Relaxed crystal structures

Ba2YOsO6 (Fm-3m), relaxed in PBE:
{"group": "Fm-3m", "cell": {"a": 8.419}, "sites": [["Ba", "8c", 0.25, 0.25, 0.25], ["Os", "4a", 0, 0, 0], ["Y", "4b", 0.5, 0.5, 0.5], ["O", "24e", 0.235, 0, 0]]}

Sr2CuTaO6 (Fm-3m), relaxed in PBE:
{"group": "Fm-3m", "cell": {"a": 7.964}, "sites": [["Sr", "8c", 0.25, 0.25, 0.25], ["Cu", "4a", 0, 0, 0], ["Ta", "4b", 0.5, 0.5, 0.5], ["O", "24e", 0.2513, 0, 0]]}

Sr2CuTaO6 (R-3), relaxed in PBE:
{"group": "R-3", "cell": {"a": 5.642, "c": 13.701}, "sites": [["Sr", "6c", 0, 0, 0.2494], ["Cu", "3a", 0, 0, 0], ["Ta", "3b", 0, 0, 0.5], ["O", "18f", 0.2098, 0.3363, 0.0838]]}

AgBa2TaO6 (Fm-3m), relaxed in PBE:
{"group": "Fm-3m", "cell": {"a": 8.368}, "sites": [["Ba", "8c", 0.25, 0.25, 0.25], ["Ag", "4a", 0, 0, 0], ["Ta", "4b", 0.5, 0.5, 0.5], ["O", "24e", 0.2624, 0, 0]]}

Ba2MnMoO6 (Fm-3m), relaxed in PBE:
{"group": "Fm-3m", "cell": {"a": 8.226}, "sites": [["Ba", "8c", 0.25, 0.25, 0.25], ["Mn", "4a", 0, 0, 0], ["Mo", "4b", 0.5, 0.5, 0.5], ["O", "24e", 0.2638, 0, 0]]}
